Relaxed surfaces of InAlSe3 (P61)

Miller indices refer to the conventional cell with roughly a = 6.9 Å, c = 18.6 Å. A slab's termination, or an adsorbate's site, needn't be the most stable one. Unless it was free, the lattice is the bulk crystal's, which may come from another functional.

A (11-20) slab (18 Al, 18 In and 54 Se atoms), relaxed in r2SCAN+rVV10:
90
Lattice="11.951 0 0 0 18.4459 0 0 0 22.9833" pbc="T T F"
Se 5.946 5.309 6.637
Se 1.882 13.082 6.672
Se 9.923 0.184 6.841
Se 1.791 6.285 7.049
Se 5.803 0.384 7.098
Se 9.799 11.682 7.088
Se 2.054 17.987 7.079
Se 9.915 6.658 7.165
Se 5.905 12.367 7.228
In 1.869 15.483 7.514
In 5.968 2.994 7.71
Al 9.921 2.233 7.813
Al 2.018 8.404 7.942
In 10.1 9.094 7.884
Al 5.957 14.496 8.006
Se 0.053 3.262 8.11
Se 4.262 8.851 8.225
Al 11.712 5.687 8.3
In 11.928 12.679 8.314
Se 8.035 15.515 8.283
In 4.212 5.964 8.387
Al 3.964 17.952 8.414
Al 7.812 11.768 8.501
In 7.968 18.254 8.458
Se 3.592 3.275 8.805
Se 7.614 9.377 8.795
Se 11.475 15.339 8.779
Se 0.446 9.709 8.932
Se 4.167 15.571 8.994
Se 8.172 2.931 9.115
Se 11.791 0.304 10.484
Se 7.779 6.338 10.546
Se 3.874 11.957 10.498
Se 0.255 5.88 10.648
Se 8.155 12.601 10.728
Se 4.185 0.135 10.756
In 0.07 3.11 10.875
In 4.096 9.15 10.889
Al 3.945 2.521 11.002
Se 3.942 6.396 11.005
Se 11.89 12.44 11.013
Al 11.95 14.838 11.04
In 7.957 15.349 10.968
Al 7.85 8.712 11.082
Se 7.85 18.142 11.068
Al 5.977 5.615 11.943
Se 10.077 8.919 11.915
Al 10.077 17.935 11.901
Se 6.036 3.217 11.97
In 9.969 6.126 12.015
Al 2.031 11.744 11.981
Se 2.034 15.619 11.979
In 5.906 12.333 12.108
In 1.879 18.373 12.094
Se 1.79 9.358 12.228
Se 9.771 3.378 12.255
Se 5.721 15.103 12.335
Se 10.147 15.561 12.438
Se 2.101 2.734 12.485
Se 6.135 9.527 12.499
Se 9.754 12.154 13.868
Se 1.808 6.348 13.989
Se 5.53 0.486 14.051
Se 10.313 0.154 14.188
Se 6.451 6.116 14.204
Se 2.384 12.498 14.178
Al 10.115 2.545 14.482
In 9.959 9.031 14.525
Al 2.012 8.729 14.57
In 1.763 15.187 14.597
In 5.998 3.456 14.67
Se 9.891 6.292 14.7
Al 6.214 14.91 14.683
Se 1.714 18.074 14.758
Se 5.923 12.485 14.873
Al 0.019 5.273 14.977
Al 3.957 17.627 15.042
In 7.827 18.317 15.099
Al 8.005 11.456 15.17
In 0.007 12.217 15.274
In 4.107 6.26 15.469
Se 0.07 3.144 15.755
Se 8.011 15.881 15.819
Se 8.127 2.459 15.895
Se 3.922 8.764 15.904
Se 0.172 9.607 15.885
Se 4.185 15.508 15.934
Se 8.003 9.407 16.142
Se 4.093 3.859 16.312
Se 0.03 14.532 16.346

A (10-10) slab (12 Al, 12 In and 36 Se atoms), relaxed in r2SCAN+rVV10 with the first 28 atoms held:
60
Lattice="6.8999 0 0 0 18.4459 0 0 0 26.9038" pbc="T T F"
Se 5.97 8.946 11.228
Se 5.533 3.312 11.308
In 5.792 6.116 11.417
In 1.209 3.041 11.475
Se 1.461 5.872 11.535
Al 5.876 17.893 11.505
Al 1.174 14.819 11.592
Se 0.853 12.435 11.687
Se 5.798 15.51 11.83
Se 4.509 12.021 13.145
Se 1.955 9.361 13.308
Se 2.54 15.61 13.34
Al 4.702 2.522 13.365
In 4.584 9.19 13.394
Al 2.198 11.744 13.538
In 2.316 18.413 13.51
Se 4.945 0.138 13.596
Se 4.36 6.387 13.563
Se 2.391 2.798 13.758
Se 1.102 6.287 15.073
Se 6.047 3.212 15.217
Al 5.726 5.596 15.312
Al 1.024 8.67 15.398
In 5.691 12.264 15.429
Se 5.439 15.095 15.369
In 1.108 15.339 15.487
Se 1.367 12.535 15.596
Se 0.93 18.169 15.675
Se 1.327 11.58 7.08
Se 1.244 6.437 7.277
Se 5.298 9.329 7.32
In 1.097 8.848 7.836
Al 6.031 11.467 7.828
Se 2.154 3.112 9.082
Se 4.512 6.199 9.107
Se 4.931 12.981 9.122
Al 2.167 5.425 9.269
Se 1.905 14.984 9.301
Se 4.757 18.24 9.427
Al 4.449 8.532 9.478
In 2.404 12.239 9.502
In 4.333 15.798 9.67
Se 2.377 9.542 9.988
Se 1.207 0.175 11.203
Se 5.693 9.398 15.701
Se 4.522 0.319 16.915
In 2.567 6.575 17.233
In 4.496 3.016 17.402
Al 2.451 17.755 17.426
Se 2.143 9.017 17.477
Se 4.995 5.761 17.603
Al 4.733 14.648 17.635
Se 1.969 3.758 17.782
Se 4.745 12.335 17.822
Se 2.388 15.422 17.797
Al 0.869 2.244 19.076
In 5.803 18.07 19.068
Se 1.602 0.106 19.584
Se 5.655 15.66 19.627
Se 5.573 2.358 19.824

A (11-20) slab (30 Al, 30 In and 90 Se atoms), relaxed in r2SCAN+rVV10 with the first 60 atoms held:
150
Lattice="11.951 0 0 0 18.4459 0 0 0 29.8832" pbc="T T F"
Se 6.119 3.212 11.722
Se 10.034 8.946 11.756
Se 2.144 15.61 11.85
Se 9.696 3.312 12.043
Al 5.889 5.596 11.964
In 9.974 6.116 12.008
Al 10.091 17.893 12.043
Se 1.622 9.361 12.115
In 5.917 12.264 12.083
In 2.035 18.413 12.109
Al 1.946 11.744 12.193
Se 5.669 15.095 12.157
Se 2.223 2.798 12.287
Se 6.087 9.461 12.307
Se 10.186 15.51 12.363
Se 5.864 0.238 14.127
Se 1.765 6.287 14.07
Se 9.728 12.021 14.147
Al 10.005 2.522 14.24
Se 10.329 0.138 14.319
Se 6.282 5.872 14.276
In 9.916 9.19 14.324
In 6.034 3.041 14.35
Al 1.86 8.67 14.39
Se 2.255 12.535 14.39
In 1.977 15.339 14.425
Al 6.062 14.819 14.469
Se 9.807 6.387 14.583
Se 5.832 12.435 14.711
Se 1.917 18.169 14.677
Se 0.144 3.212 15.172
Se 4.058 8.946 15.206
Se 8.119 15.61 15.3
Al 11.864 5.596 15.414
Se 3.72 3.312 15.493
In 3.999 6.116 15.458
In 11.893 12.264 15.533
Al 4.116 17.893 15.493
Se 7.597 9.361 15.565
Al 7.922 11.744 15.643
Se 11.645 15.095 15.607
In 8.011 18.413 15.559
Se 8.199 2.798 15.737
Se 0.112 9.461 15.757
Se 4.21 15.51 15.813
Se 7.741 6.287 17.52
Se 11.839 0.238 17.577
Se 3.752 12.021 17.596
Al 4.029 2.522 17.69
Se 0.306 5.872 17.726
Se 4.354 0.138 17.769
In 0.058 3.041 17.8
Al 7.835 8.67 17.84
In 3.94 9.19 17.774
Se 8.231 12.535 17.84
Al 0.087 14.819 17.919
In 7.952 15.339 17.875
Se 3.832 6.387 18.033
Se 7.893 18.169 18.127
Se 11.807 12.435 18.161
Se 5.976 5.363 6.59
Se 1.891 13.063 6.64
Se 10.023 0.084 6.847
Se 5.885 0.34 7.045
Se 1.793 6.27 7.019
Se 9.921 6.628 7.146
Se 9.809 11.701 7.098
Se 2.084 17.997 7.054
Se 5.888 12.326 7.297
In 1.881 15.48 7.445
In 6.005 2.987 7.541
Al 10.006 2.177 7.709
In 10.1 9.084 7.818
Al 2.017 8.408 7.863
Al 5.995 14.482 7.976
Se 0.104 3.245 8.075
Se 4.251 8.862 8.176
Al 11.72 5.672 8.284
In 4.217 5.941 8.349
In 0.016 12.653 8.324
Se 8.067 15.504 8.26
Al 4.022 17.934 8.349
Al 7.829 11.732 8.517
In 8.041 18.283 8.473
Se 3.621 3.229 8.612
Se 7.598 9.326 8.658
Se 11.514 15.315 8.744
Se 0.447 9.718 8.848
Se 8.217 2.912 8.934
Se 4.182 15.558 8.903
Se 11.831 0.26 10.629
Se 0.242 5.868 10.635
Se 7.736 6.279 10.585
Se 3.753 11.981 10.644
Se 4.295 0.116 10.693
Al 4.02 2.491 10.794
In 0.079 3.071 10.819
In 3.975 9.174 10.808
Se 8.184 12.54 10.756
Al 7.821 8.661 10.934
In 7.972 15.323 10.921
Se 3.879 6.372 10.961
Al 0.071 14.833 10.996
Se 11.878 12.451 11.064
Se 7.911 18.13 11.082
Se 6.048 3.228 18.819
Se 10.016 8.907 18.801
Al 5.904 5.61 18.887
Se 2.097 15.595 18.922
Al 10.105 17.884 18.95
In 9.954 6.1 18.962
Se 9.742 3.317 19.128
Al 1.955 11.714 19.09
In 5.897 12.294 19.064
In 2 18.397 19.075
Se 2.222 2.758 19.239
Se 1.681 9.339 19.19
Se 5.733 15.091 19.248
Se 6.095 9.483 19.255
Se 10.191 15.502 19.298
Se 9.71 12.135 20.949
Se 5.529 0.495 21.035
Se 1.793 6.335 20.98
Se 6.412 6.092 21.139
Se 10.328 0.103 21.225
Se 2.355 12.452 21.271
Al 10.098 2.509 21.366
In 9.885 9.06 21.41
Al 1.953 8.711 21.534
In 1.759 15.164 21.534
In 5.959 3.43 21.559
Se 9.859 6.281 21.624
Al 6.206 14.895 21.599
Se 1.725 18.085 21.708
Se 5.872 12.467 21.808
Al 11.931 5.259 21.907
Al 3.959 17.631 22.02
In 7.827 18.307 22.065
Al 7.921 11.4 22.174
In 11.921 12.21 22.342
In 4.094 6.257 22.438
Se 0.087 3.103 22.586
Se 8.006 15.851 22.737
Se 8.117 2.478 22.785
Se 3.891 8.774 22.829
Se 0.09 9.563 22.838
Se 4.183 15.493 22.864
Se 7.904 9.307 23.036
Se 4.085 3.84 23.243
Se -0.001 14.586 23.293
